Relaxed surfaces of LiCuTe (I-4c2)

Miller indices refer to the conventional cell with roughly a = 8.7 Å, c = 12.1 Å. A slab's termination, or an adsorbate's site, needn't be the most stable one. Unless it was free, the lattice is the bulk crystal's, which may come from another functional.

A (101) slab (16 Cu, 16 Li and 16 Te atoms), relaxed in r2SCAN with the first 19 atoms held:
48
Lattice="8.6101 0 0 4.2116 7.5098 0 0 0 28.1216" pbc="T T F"
Cu 2.293 1.343 11.429
Te 8.61 2.549 12.135
Te 4.585 2.419 12.321
Te 10.972 6.16 12.282
Te 6.667 6.399 12.507
Cu 2.293 3.524 12.955
Cu 0.187 0.11 13.193
Cu 9 7.453 13.431
Li 4.568 4.874 13.788
Li 8.627 4.77 13.938
Li 6.733 1.745 14.184
Li 2.498 1.18 14.389
Cu 10.903 6.386 14.957
Te 2.224 3.796 15.662
Te 8.751 0.349 15.848
Te 6.528 4.09 15.809
Te 4.631 0.218 16.034
Cu 4.195 5.319 16.482
Cu 8.797 5.153 16.72
Li 6.357 6.553 7.454
Li 10.782 6.185 7.732
Cu 6.384 3.708 8.411
Te 6.422 1.21 8.508
Te 2.146 1.525 8.719
Te 8.439 5.257 8.699
Te 4.408 5.207 8.912
Cu 8.464 2.663 9.281
Cu 4.403 2.555 9.586
Cu 6.483 6.715 9.972
Li 10.662 4.032 10.145
Li 8.37 0.203 10.292
Li 9.05 7.503 10.499
Li 6.495 4.04 10.958
Cu 6.71 1.698 17.001
Li 6.494 6.698 17.113
Li 4.232 2.738 17.202
Li 9.364 2.472 17.497
Li 10.901 6.584 17.902
Cu 6.963 3.859 18.404
Te 4.483 5.087 19.182
Te 9.068 5.088 19.487
Cu 6.758 6.148 19.59
Te 2.452 1.272 19.654
Te 6.763 1.373 19.686
Cu 4.6 2.659 19.785
Cu 8.91 2.639 19.973
Li 4.477 7.418 20.504
Li 4.629 0.016 20.618
